Relaxed point defects in CaGa2S4 (P21/c)

Each is one defect in a periodic cell, named by the atoms that it adds and removes. Nearby atoms may have rearranged, and its site needn't be the most stable one. Unless it was free, the lattice is the bulk crystal's, which may come from another functional.

P in place of one S atom (Ca24Ga48PS95, charge +1), loosely relaxed in r2SCAN:
168
Lattice="-9.5425 0 6.4709 2.6984 0 12.9469 0 27.1354 0" pbc="T T T"
S -0.02 17.086 0.459
S -0.068 24.456 0.519
Ca 0.102 5.277 0.621
Ga -0.374 1.756 1.486
S -2.345 6.897 1.633
Ga -0.727 15.306 1.729
S -2.066 0.322 1.755
Ga -2.946 23.034 2.359
S -1.213 3.575 2.608
Ca -1.244 18.786 2.576
S -1.034 10.969 2.694
Ca -3.613 1.946 3.511
Ga -3.22 14.979 3.582
Ga -5.317 20.744 3.742
S -1.134 23.586 3.653
S -1.261 16.207 3.785
Ca -1.083 8.41 3.877
S -4.527 22.841 4.036
Ga 0.479 4.105 4.058
S -5.019 16.23 4.113
S -3.487 19.539 4.462
S -3.823 26.334 4.575
Ga -1.556 11.848 4.765
S -0.007 26.726 4.775
S -3.492 6.682 4.855
S 0.045 20.271 4.862
Ga -1.783 25.354 4.946
S -3.312 13.201 4.958
S 0.004 6.135 5.148
S -6.762 12.769 5.087
S 0.498 12.784 5.08
S -7.221 5.951 5.227
S -5.629 2.645 5.507
Ga -4.093 17.622 5.606
S -6.136 9.26 5.688
S 1.12 9.346 5.681
Ca -2.368 21.856 5.802
S -1.846 2.804 5.919
Ga -5.384 7.161 5.98
S -2.266 10.063 6.034
Ga -7.427 1.393 6.075
P 0.303 3.048 6.112
Ca -7.045 15.482 6.1
Ca 0.212 15.484 6.1
Ga 0.595 0.827 6.56
Ga -4.261 25.722 6.759
Ca -4.785 11.648 6.858
S -2.303 17.096 6.925
Ga -6.465 19.922 6.973
Ga 0.795 19.917 6.976
S -2.333 24.485 7.005
Ca -2.128 5.352 7.172
S -5.687 17.84 7.277
S -6.077 24.532 7.347
Ga -7.726 9.48 7.353
Ga -0.469 9.537 7.351
S 1.124 24.417 7.35
S -4.624 21.147 7.674
S -4.34 0.525 7.905
Ga -2.489 1.785 7.934
S -5.061 14.363 7.876
S -8.512 13.95 8.011
S -1.266 13.952 8.006
S -4.633 6.788 8.096
S -8.357 20.426 8.097
S -1.094 20.432 8.1
Ga -3.014 15.317 8.193
S -7.853 0.781 8.262
S -0.647 0.614 8.475
S -8.337 7.549 8.477
S -1.072 7.63 8.528
S -6.817 10.887 8.843
S 0.45 10.928 8.849
Ga -5.22 23.045 8.81
Ca -3.526 18.789 9.041
S -7.293 4.206 9.076
S -0.024 4.322 9.09
S -3.317 3.48 9.249
Ga -6.527 6.345 9.248
S -3.311 10.938 9.177
Ga 0.754 6.427 9.262
Ca -8.157 25.165 9.305
Ga -8.601 12.164 9.375
Ga -1.352 12.171 9.378
Ca -0.939 25.081 9.425
Ca -5.704 1.869 9.87
Ga -5.501 14.979 10.05
Ga 1.763 14.97 10.063
Ca 1.284 1.913 10.198
Ga -7.598 20.746 10.211
Ga -0.338 20.713 10.22
S -3.425 23.566 10.152
S -3.544 16.211 10.253
Ca -3.351 8.362 10.378
S -6.807 22.845 10.483
S 0.462 22.806 10.522
S -7.301 16.228 10.585
S -0.037 16.218 10.597
Ga -1.629 4.121 10.691
S -5.773 19.534 10.931
S 1.497 19.52 10.938
S -6.174 26.302 11.05
S 1.055 26.308 11.125
S -2.481 26.81 11.148
Ga -3.842 11.839 11.236
S -5.766 6.749 11.34
S -2.241 20.243 11.335
S 1.518 6.766 11.365
S -5.595 13.196 11.418
S 1.684 13.187 11.435
Ga -4.127 25.346 11.398
S -1.793 12.787 11.552
S -2.253 6.029 11.775
S -1.176 9.318 12.146
Ga -6.377 17.617 12.081
Ga 0.887 17.611 12.09
S -0.762 2.651 12.163
S -4.563 2.698 12.336
Ca -4.654 21.825 12.276
Ga -7.684 7.248 12.433
Ga -0.393 7.245 12.471
S -4.551 10.062 12.509
Ga -2.59 1.413 12.568
Ca -2.073 15.486 12.576
Ga -6.604 25.565 13.195
Ca -7.059 11.668 13.338
Ca 0.19 11.664 13.325
Ga 0.673 25.688 13.31
S -4.587 17.088 13.401
Ga -1.486 19.916 13.455
S -4.632 24.472 13.474
Ca -4.49 5.327 13.603
S -7.973 17.833 13.749
Ga -2.76 9.53 13.824
S -0.71 17.833 13.758
S -1.15 24.471 13.821
S -6.896 21.122 14.16
S 0.353 21.136 14.162
S -6.913 0.425 14.355
Ga -5.053 1.804 14.382
S -7.348 14.365 14.355
S -0.082 14.365 14.353
S -6.923 6.862 14.549
S -3.549 13.942 14.48
S -3.378 20.43 14.573
S -3.049 0.775 14.727
Ga -5.296 15.308 14.671
S -3.376 7.615 14.972
S -2.334 4.299 15.336
S -1.831 10.915 15.32
Ga -7.499 23.002 15.321
Ca -5.802 18.777 15.522
S -5.741 3.496 15.716
Ga -1.549 6.397 15.682
S -5.587 10.932 15.655
Ca -3.157 25.171 15.832
Ga -3.629 12.163 15.857
S -5.705 23.586 16.614
S -5.822 16.201 16.732
Ca -5.604 8.354 16.855
Ga -3.903 4.069 17.008
S -4.763 26.808 17.556
Ga -6.112 11.816 17.721
S -4.52 20.26 17.804
Ga -6.429 25.349 17.878
Ca -6.931 21.83 18.762
S -6.68 2.648 18.86
S -6.819 10.038 18.99

P in place of one S atom (Ca24Ga48PS95, charge +3), loosely relaxed in r2SCAN:
168
Lattice="-9.5425 0 6.4709 2.6984 0 12.9469 0 27.1354 0" pbc="T T T"
S -0.005 17.076 0.455
S -0.053 24.482 0.525
Ca 0.067 5.321 0.58
Ga -0.374 1.778 1.506
S -2.344 6.896 1.589
Ga -0.728 15.307 1.721
S -2.049 0.338 1.804
Ga -2.91 23.065 2.373
S -1.261 3.615 2.606
Ca -1.217 18.787 2.59
S -1.034 10.941 2.697
Ca -3.733 1.944 3.424
Ga -3.211 14.985 3.587
S -1.086 23.693 3.668
S -1.248 16.197 3.782
Ga -5.278 20.759 3.766
Ca -1.095 8.396 3.889
Ga 0.405 4.227 4.008
S -5.009 16.235 4.109
S -4.468 22.861 4.066
S -3.458 19.548 4.48
S -3.839 26.388 4.605
S -3.496 6.669 4.828
Ga -1.554 11.837 4.761
S 0.052 20.303 4.867
S 0.006 26.86 4.864
S -3.3 13.201 4.971
Ga -1.807 25.413 4.956
S -6.758 12.769 5.068
S 0.5 12.779 5.069
S -7.229 5.962 5.225
S 0.03 6.062 5.301
S -5.63 2.667 5.512
Ga -4.083 17.628 5.606
S -6.142 9.262 5.682
S 1.108 9.335 5.652
Ca -2.339 21.856 5.836
S -2.01 2.732 5.92
P 0.04 2.744 5.863
Ga -5.39 7.173 5.959
S -2.27 10.047 6.028
Ga -7.423 1.403 6.086
Ca -7.032 15.495 6.096
Ca 0.224 15.501 6.101
Ga 0.584 0.628 6.833
Ga -4.279 25.679 6.765
Ca -4.795 11.658 6.865
S -2.291 17.091 6.922
Ga -6.446 19.919 6.975
Ga 0.805 19.929 6.978
S -2.305 24.538 7.018
Ca -2.247 5.42 7.172
Ga -7.736 9.479 7.35
Ga -0.474 9.539 7.338
S -5.669 17.84 7.282
S -6.09 24.49 7.32
S 1.115 24.452 7.368
S -4.602 21.146 7.684
S -5.067 14.362 7.883
S -4.416 0.464 7.95
Ga -2.591 1.707 8.001
S -8.537 13.916 7.969
S -1.285 13.927 7.965
S -4.658 6.792 8.083
S -8.335 20.424 8.103
S -1.075 20.445 8.115
Ga -3.016 15.321 8.186
S -7.862 0.789 8.279
S -8.357 7.533 8.49
S -1.073 7.608 8.495
S -0.72 0.628 8.631
S -6.822 10.87 8.847
S 0.45 10.909 8.844
Ga -5.223 23.025 8.812
S 0.012 4.247 8.896
Ca -3.505 18.787 9.05
S -7.314 4.193 9.148
S -3.342 3.493 9.195
Ga -6.543 6.354 9.245
Ga 0.754 6.392 9.17
S -3.309 10.942 9.17
Ca -8.125 25.155 9.295
Ga -8.605 12.154 9.369
Ga -1.347 12.169 9.37
Ca -0.949 25.022 9.501
Ca -5.733 1.85 9.897
Ga -5.495 14.989 10.056
Ga 1.772 14.977 10.068
S -3.424 23.566 10.148
Ga -7.586 20.745 10.216
Ga -0.314 20.709 10.235
Ca 1.345 1.908 10.262
S -3.532 16.202 10.252
Ca -3.346 8.391 10.368
S 0.489 22.806 10.546
S -6.794 22.85 10.491
Ga -1.596 4.097 10.582
S -7.296 16.231 10.584
S -0.029 16.22 10.599
S -5.76 19.538 10.931
S 1.521 19.525 10.95
S -6.181 26.306 11.075
S 1.055 26.324 11.143
Ga -3.833 11.843 11.231
S -2.498 26.802 11.151
S 1.482 6.681 11.293
S -5.746 6.754 11.321
S -5.589 13.198 11.426
S 1.694 13.185 11.444
S -2.211 20.254 11.358
Ga -4.134 25.327 11.4
S -1.782 12.791 11.54
S -2.23 5.998 11.673
S -0.761 2.66 12.102
S -1.174 9.308 12.12
Ga -6.37 17.624 12.08
Ga 0.898 17.615 12.094
S -4.571 2.712 12.325
Ca -4.63 21.796 12.288
Ga -0.401 7.232 12.419
Ga -7.618 7.292 12.446
Ga -2.598 1.42 12.535
S -4.548 10.064 12.501
Ca -2.056 15.509 12.581
Ga -6.579 25.526 13.201
Ca -7.058 11.682 13.345
Ca 0.189 11.665 13.333
Ga 0.69 25.707 13.332
S -4.576 17.096 13.396
Ga -1.449 19.942 13.479
S -4.613 24.459 13.482
Ca -4.459 5.347 13.562
Ga -2.754 9.532 13.806
S -7.958 17.85 13.751
S -0.68 17.855 13.774
S -1.135 24.505 13.846
S -6.887 21.147 14.158
S 0.397 21.169 14.195
S -6.906 0.412 14.393
Ga -5.045 1.842 14.381
S -3.574 13.921 14.434
S -7.353 14.368 14.359
S -0.087 14.362 14.36
S -6.883 6.866 14.544
S -3.34 20.46 14.596
S -3.072 0.76 14.689
Ga -5.299 15.321 14.66
S -3.371 7.609 14.942
S -2.352 4.307 15.315
S -1.831 10.906 15.313
Ga -7.496 23.002 15.333
Ca -5.781 18.79 15.531
Ga -1.546 6.405 15.642
S -5.749 3.501 15.726
S -5.589 10.922 15.651
Ga -3.632 12.159 15.839
Ca -3.15 25.145 15.86
S -5.695 23.611 16.611
S -5.812 16.199 16.726
Ca -5.605 8.361 16.846
Ga -3.907 4.095 17.008
S -4.777 26.845 17.544
Ga -6.107 11.807 17.717
S -4.492 20.289 17.811
Ga -6.425 25.359 17.882
Ca -6.9 21.826 18.785
S -6.666 2.685 18.898
S -6.826 10.017 18.982

P in place of one S atom (Ca24Ga48PS95, charge +2, atomic moments summing to 0.5 μB), relaxed in r2SCAN:
168
Lattice="-9.5425 0 6.4709 2.6984 0 12.9469 0 27.1354 0" pbc="T T T"
S -0.011 17.084 0.468
S -0.056 24.474 0.523
Ca 0.077 5.313 0.589
Ga -0.367 1.772 1.505
S -2.343 6.904 1.603
Ga -0.718 15.307 1.74
S -2.055 0.338 1.78
Ga -2.926 23.043 2.368
S -1.233 3.605 2.618
Ca -1.229 18.781 2.586
S -1.032 10.959 2.691
Ca -3.691 1.937 3.458
Ga -3.217 14.981 3.583
S -1.106 23.635 3.657
S -1.256 16.202 3.795
Ga -5.294 20.743 3.753
Ca -1.088 8.416 3.884
Ga 0.43 4.236 4.03
S -5.014 16.234 4.117
S -4.496 22.844 4.051
S -3.471 19.538 4.474
S -3.823 26.353 4.59
S -3.5 6.681 4.834
Ga -1.566 11.85 4.754
S 0.004 26.783 4.83
S -3.327 13.19 4.943
S 0.053 20.284 4.866
Ga -1.786 25.371 4.957
S -6.773 12.766 5.085
S 0.485 12.783 5.083
S -7.227 5.961 5.223
S 0.012 6.116 5.26
S -5.631 2.661 5.51
Ga -4.086 17.618 5.614
S -6.142 9.268 5.68
S 1.118 9.359 5.663
Ca -2.349 21.846 5.818
S -1.952 2.767 5.92
P 0.129 2.842 5.927
Ga -5.392 7.178 5.963
S -2.271 10.054 6.023
Ga -7.424 1.399 6.081
Ca -7.04 15.483 6.107
Ca 0.217 15.49 6.109
Ga 0.579 0.676 6.735
Ga -4.272 25.681 6.757
Ca -4.793 11.666 6.862
S -2.295 17.094 6.935
Ga -6.452 19.918 6.975
Ga 0.804 19.92 6.979
S -2.319 24.501 7.015
Ca -2.231 5.413 7.175
Ga -7.739 9.494 7.342
Ga -0.476 9.55 7.337
S -5.679 17.838 7.284
S -6.09 24.503 7.332
S 1.125 24.428 7.364
S -4.607 21.144 7.681
S -4.387 0.476 7.928
S -5.055 14.37 7.877
Ga -2.56 1.734 7.97
S -8.513 13.94 8.01
S -1.26 13.948 8.005
S -4.654 6.798 8.086
S -8.34 20.425 8.102
S -1.079 20.441 8.109
Ga -3.004 15.316 8.205
S -7.854 0.786 8.273
S -8.35 7.545 8.478
S -1.071 7.621 8.503
S -0.699 0.622 8.573
S -6.823 10.877 8.842
S 0.448 10.917 8.845
Ga -5.221 23.03 8.81
S 0.001 4.274 8.94
Ca -3.514 18.779 9.048
S -7.306 4.206 9.136
S -3.336 3.489 9.21
Ga -6.541 6.362 9.246
Ga 0.753 6.406 9.196
S -3.307 10.944 9.165
Ca -8.142 25.153 9.311
Ga -8.6 12.164 9.384
Ga -1.346 12.175 9.382
Ca -0.945 25.033 9.472
Ca -5.716 1.855 9.881
Ga -5.5 14.984 10.052
Ga 1.767 14.974 10.066
S -3.422 23.563 10.15
Ca 1.326 1.908 10.24
Ga -7.586 20.738 10.216
Ga -0.319 20.705 10.229
S -3.539 16.205 10.265
Ca -3.343 8.391 10.371
S -6.795 22.843 10.489
S 0.484 22.801 10.54
Ga -1.6 4.104 10.604
S -7.297 16.232 10.592
S -0.032 16.222 10.605
S -5.763 19.53 10.935
S 1.514 19.521 10.949
S -6.173 26.302 11.065
S 1.056 26.315 11.134
Ga -3.848 11.844 11.223
S -2.485 26.801 11.152
S 1.494 6.713 11.313
S -5.753 6.762 11.326
S -2.221 20.247 11.344
S -5.612 13.184 11.399
S 1.669 13.174 11.417
Ga -4.127 25.331 11.399
S -1.8 12.786 11.553
S -2.232 6.006 11.698
S -0.761 2.658 12.116
S -1.174 9.314 12.127
Ga -6.37 17.614 12.09
Ga 0.895 17.61 12.099
S -4.565 2.706 12.327
Ca -4.637 21.8 12.283
Ga -0.396 7.24 12.434
Ga -7.635 7.299 12.443
Ga -2.592 1.415 12.547
S -4.551 10.062 12.496
Ca -2.064 15.493 12.586
Ga -6.585 25.532 13.197
Ca -7.059 11.693 13.344
Ca 0.187 11.677 13.329
Ga 0.687 25.7 13.324
S -4.578 17.094 13.41
Ga -1.466 19.923 13.464
S -4.616 24.459 13.479
Ca -4.462 5.345 13.571
Ga -2.761 9.534 13.806
S -7.964 17.84 13.758
S -0.694 17.842 13.772
S -1.136 24.49 13.837
S -6.884 21.131 14.16
S 0.376 21.15 14.177
S -6.914 0.421 14.367
Ga -5.048 1.833 14.381
S -7.339 14.377 14.356
S -0.075 14.371 14.354
S -6.894 6.869 14.544
S -3.549 13.938 14.476
S -3.354 20.443 14.583
S -3.065 0.767 14.704
Ga -5.285 15.315 14.682
S -3.375 7.61 14.948
S -2.342 4.304 15.321
S -1.834 10.906 15.311
Ga -7.492 22.992 15.33
Ca -5.788 18.777 15.531
S -5.587 10.928 15.647
S -5.746 3.503 15.722
Ga -1.548 6.407 15.651
Ga -3.628 12.164 15.856
Ca -3.15 25.15 15.85
S -5.694 23.601 16.612
S -5.817 16.201 16.743
Ca -5.607 8.366 16.847
Ga -3.903 4.09 17.006
S -4.774 26.834 17.545
Ga -6.121 11.814 17.711
S -4.503 20.275 17.809
Ga -6.425 25.354 17.879
Ca -6.91 21.824 18.78
S -6.669 2.676 18.889
S -6.831 10.024 18.976

P in place of one S atom (Ca24Ga48PS95, charge -1), relaxed in r2SCAN:
168
Lattice="-9.5425 0 6.4709 2.6984 0 12.9469 0 27.1354 0" pbc="T T T"
S -0.046 17.114 0.442
S -0.131 24.464 0.56
Ga -0.412 1.764 1.536
S -2.304 6.871 1.592
S -2.147 0.358 1.731
Ga -0.748 15.332 1.706
Ga -2.97 23.075 2.384
Ca -1.273 18.817 2.574
S -1.021 10.929 2.679
S -1.14 3.489 2.828
Ca -3.612 1.95 3.598
Ga -3.224 14.973 3.576
Ga -5.352 20.777 3.749
S -1.183 23.6 3.708
S -1.275 16.222 3.77
Ca -0.956 8.284 3.862
Ga 0.805 4.088 4.002
S -4.575 22.864 4.045
S -5.021 16.227 4.117
S -3.515 19.561 4.461
Ga -1.544 11.804 4.743
S -3.914 26.349 4.657
S -3.436 6.721 4.821
S -0.111 26.734 4.809
S -3.285 13.191 4.947
S 0.016 20.268 4.87
Ga -1.872 25.39 4.981
S -6.76 12.783 5.054
S 0.498 12.781 5.055
S -7.16 6.006 5.221
S 0.101 5.97 5.245
S -5.675 2.636 5.551
Ga -4.118 17.65 5.599
S -6.129 9.296 5.665
S 1.16 9.291 5.659
Ca -2.415 21.905 5.819
S -2.18 2.638 5.948
Ga -5.325 7.206 5.965
S -2.24 10.033 6.008
Ga -7.48 1.417 6.136
Ga -0.21 1.437 6.13
Ca -7.06 15.483 6.085
Ca 0.203 15.481 6.083
Ca -4.783 11.627 6.821
Ga -4.358 25.742 6.835
S -2.324 17.113 6.913
Ga -6.488 19.943 6.987
Ga 0.773 19.943 6.987
S -2.412 24.479 7.034
Ca -2.151 5.264 7.118
Ca -9.38 5.231 7.172
Ga -0.438 9.486 7.315
S -5.713 17.847 7.269
Ga -7.72 9.473 7.351
S -6.157 24.484 7.371
S 1.105 24.481 7.372
S -4.657 21.155 7.709
S -5.068 14.363 7.864
Ga -2.688 1.763 8.011
S -8.532 13.979 8.004
S -1.267 13.979 8.005
S -4.541 6.916 8.067
S -8.387 20.432 8.106
S -1.127 20.434 8.106
S -4.419 0.367 8.228
Ga -3.028 15.332 8.177
S -7.923 0.752 8.298
S -0.639 0.797 8.317
S -8.284 7.6 8.496
S -1.042 7.599 8.481
P -7.215 4.168 8.76
S -6.809 10.945 8.8
S 0.449 10.93 8.8
S 0.018 4.295 8.902
Ga -5.249 23.078 8.857
Ca -3.553 18.819 9.045
S -3.304 10.939 9.15
Ga -6.432 6.218 9.174
Ga 0.798 6.388 9.188
S -3.371 3.544 9.273
Ga -8.615 12.163 9.344
Ga -1.351 12.163 9.343
Ca -8.204 25.234 9.341
Ca -0.93 25.244 9.336
Ga -5.509 14.98 10.04
Ga 1.755 14.977 10.048
Ca -5.961 1.942 10.09
Ca 1.346 1.932 10.071
S -3.556 16.224 10.24
Ga -7.631 20.773 10.222
Ga -0.372 20.775 10.222
S -3.459 23.597 10.18
Ca -3.327 8.309 10.346
S -6.853 22.86 10.519
S 0.406 22.862 10.521
Ga -1.575 4.084 10.568
S -7.305 16.233 10.585
S -0.042 16.229 10.591
S -5.794 19.559 10.934
S 1.465 19.559 10.934
S -6.198 26.331 11.132
S 1.072 26.333 11.123
Ga -3.825 11.828 11.21
S -5.686 6.726 11.313
S 1.551 6.714 11.306
S -2.265 20.266 11.344
S -2.386 26.722 11.285
S -5.565 13.21 11.424
S 1.693 13.198 11.421
S -1.775 12.783 11.526
Ga -4.153 25.378 11.457
S -2.181 5.993 11.71
S -7.965 2.666 12.097
S -0.684 2.653 12.056
S -1.146 9.296 12.125
Ga -6.4 17.649 12.072
Ga 0.86 17.651 12.075
Ca -4.693 21.899 12.292
S -4.444 2.635 12.406
Ga -7.609 7.177 12.396
Ga -0.348 7.204 12.422
S -4.53 10.062 12.48
Ga -2.487 1.418 12.601
Ca -2.08 15.482 12.557
Ca -7.059 11.634 13.293
Ca 0.207 11.632 13.297
Ga -6.635 25.73 13.306
Ga 0.625 25.728 13.302
S -4.607 17.11 13.386
Ga -1.508 19.942 13.462
S -4.689 24.471 13.512
Ca -4.458 5.264 13.575
S -7.996 17.848 13.742
S -0.735 17.846 13.744
Ga -2.737 9.501 13.792
S -1.178 24.475 13.839
S -6.939 21.154 14.183
S 0.322 21.153 14.186
S -7.351 14.364 14.34
S -0.09 14.362 14.342
Ga -4.96 1.766 14.474
S -6.858 6.891 14.535
S -3.551 13.975 14.478
S -3.408 20.432 14.58
S -6.671 0.35 14.711
Ga -5.31 15.33 14.651
S -2.908 0.81 14.788
S -3.336 7.6 14.937
S -1.833 10.931 15.276
Ga -7.531 23.074 15.332
S -2.293 4.293 15.363
Ca -5.835 18.817 15.518
S -5.588 10.934 15.627
S -5.677 3.544 15.726
Ga -1.501 6.379 15.661
Ga -3.637 12.163 15.82
Ca -3.209 25.25 15.811
S -5.836 16.223 16.715
S -5.74 23.592 16.651
Ca -5.578 8.315 16.834
Ga -3.879 4.086 17.041
Ga -6.107 11.814 17.695
S -4.548 20.266 17.816
S -4.659 26.717 17.759
Ga -6.425 25.378 17.929
Ca -6.976 21.898 18.762
S -6.742 2.619 18.869
S -6.809 10.05 18.961

P in place of one S atom (Ca24Ga48PS95, atomic moments summing to 0.5 μB), relaxed in r2SCAN:
168
Lattice="-9.5425 0 6.4709 2.6984 0 12.9469 0 27.1354 0" pbc="T T T"
S -0.031 17.103 0.449
Ca 0.023 5.296 0.601
S -0.125 24.498 0.552
Ga -0.386 1.77 1.528
S -2.322 6.881 1.585
S -2.15 0.415 1.706
Ga -0.74 15.326 1.712
Ga -2.959 23.071 2.378
Ca -1.262 18.813 2.579
S -1.025 10.922 2.68
S -1.034 3.573 2.772
Ca -3.633 1.921 3.611
Ga -3.216 14.976 3.582
S -1.167 23.603 3.698
S -1.262 16.211 3.778
Ga -5.339 20.768 3.751
Ca -1.01 8.32 3.894
S -4.557 22.859 4.043
Ga 0.792 4.097 4.098
S -5.014 16.224 4.122
S -3.506 19.554 4.466
S -3.911 26.338 4.645
Ga -1.553 11.812 4.741
S -3.447 6.711 4.82
S -0.119 26.751 4.774
S -3.303 13.179 4.935
S 0.024 20.264 4.874
Ga -1.864 25.382 4.97
S -6.774 12.781 5.055
S 0.49 12.778 5.057
S -7.18 5.989 5.258
S 0.089 5.982 5.259
S -5.663 2.656 5.573
S -6.143 9.309 5.63
Ga -4.106 17.643 5.606
S 1.143 9.301 5.662
Ca -2.4 21.889 5.821
S -2.151 2.658 5.914
Ga -5.338 7.229 5.935
S -2.253 10.037 6.011
Ga -7.451 1.405 6.136
Ga -0.203 1.418 6.13
Ca -7.05 15.488 6.095
Ca 0.212 15.488 6.095
Ca -4.787 11.649 6.833
Ga -4.347 25.718 6.823
S -2.314 17.104 6.921
Ga -6.48 19.937 6.986
Ga 0.781 19.934 6.99
S -2.396 24.485 7.028
Ca -2.162 5.262 7.121
Ga -7.736 9.512 7.305
Ga -0.457 9.504 7.325
S -5.703 17.844 7.274
S -6.147 24.476 7.374
S 1.104 24.472 7.382
S -4.644 21.148 7.705
S -5.066 14.362 7.871
Ga -2.694 1.768 7.97
S -8.535 13.956 7.993
S -1.268 13.963 7.998
S -4.56 6.988 8.05
S -8.378 20.431 8.106
S -1.115 20.432 8.111
S -4.438 0.391 8.154
Ga -3.021 15.326 8.184
S -7.903 0.767 8.303
S -0.652 0.801 8.309
S -8.349 7.597 8.434
S -1.052 7.595 8.474
S -6.82 10.913 8.803
S 0.447 10.923 8.813
S -0.001 4.281 8.9
Ga -5.241 23.055 8.857
P -7.036 4.211 8.991
Ga -6.48 6.421 9.119
S -3.306 10.935 9.15
Ca -3.542 18.808 9.051
Ga 0.777 6.373 9.175
S -3.397 3.537 9.251
Ca -8.201 25.197 9.342
Ca -0.927 25.227 9.347
Ga -8.617 12.16 9.351
Ga -1.353 12.167 9.353
Ca 1.349 1.926 10.083
Ga -5.499 14.976 10.051
Ga 1.76 14.985 10.052
Ca -5.891 1.76 10.153
S -3.545 16.209 10.25
Ga -7.622 20.758 10.223
Ga -0.363 20.764 10.229
S -3.446 23.592 10.177
Ca -3.31 8.337 10.356
S -6.842 22.847 10.518
S 0.41 22.857 10.529
Ga -1.604 4.077 10.56
S -7.297 16.222 10.594
S -0.036 16.233 10.595
S -5.788 19.545 10.939
S 1.477 19.557 10.944
S -6.212 26.267 11.134
S 1.056 26.354 11.125
Ga -3.835 11.82 11.211
S -2.428 26.759 11.234
S -5.739 6.704 11.279
S 1.52 6.726 11.295
S -2.258 20.259 11.347
S -5.588 13.181 11.405
S 1.672 13.192 11.407
S -1.79 12.779 11.533
Ga -4.145 25.357 11.46
S -2.208 5.99 11.704
S -0.69 2.661 12.049
S -7.932 2.638 12.099
S -1.155 9.303 12.13
Ga -6.386 17.635 12.082
Ga 0.875 17.646 12.083
Ca -4.685 21.877 12.296
S -4.435 2.641 12.411
Ga -7.627 7.202 12.417
Ga -0.382 7.211 12.417
S -4.542 10.042 12.478
Ga -2.48 1.411 12.607
Ca -2.068 15.49 12.569
Ca -7.067 11.656 13.307
Ca 0.197 11.654 13.311
Ga -6.632 25.705 13.328
Ga 0.628 25.744 13.307
S -4.591 17.103 13.396
Ga -1.5 19.936 13.463
S -4.675 24.471 13.519
Ca -4.455 5.25 13.586
S -7.982 17.842 13.75
Ga -2.752 9.505 13.797
S -0.719 17.845 13.754
S -1.17 24.498 13.848
S -6.929 21.149 14.184
S 0.331 21.158 14.18
S -7.346 14.366 14.344
S -0.086 14.363 14.348
Ga -4.959 1.756 14.475
S -6.864 6.87 14.536
S -3.552 13.959 14.467
S -3.397 20.43 14.583
S -6.703 0.377 14.666
Ga -5.3 15.327 14.659
S -2.915 0.791 14.784
S -3.344 7.587 14.937
S -1.838 10.917 15.285
Ga -7.534 23.052 15.338
S -2.288 4.28 15.374
Ca -5.823 18.811 15.527
S -5.589 10.932 15.618
S -5.673 3.538 15.731
Ga -1.513 6.372 15.659
Ga -3.635 12.165 15.824
Ca -3.202 25.218 15.828
S -5.741 23.604 16.648
S -5.825 16.213 16.723
Ca -5.589 8.329 16.818
Ga -3.882 4.082 17.048
Ga -6.123 11.827 17.674
S -4.689 26.751 17.715
S -4.538 20.274 17.817
Ga -6.442 25.388 17.908
Ca -6.968 21.896 18.771
S -6.699 2.661 18.883
S -6.829 10.052 18.94
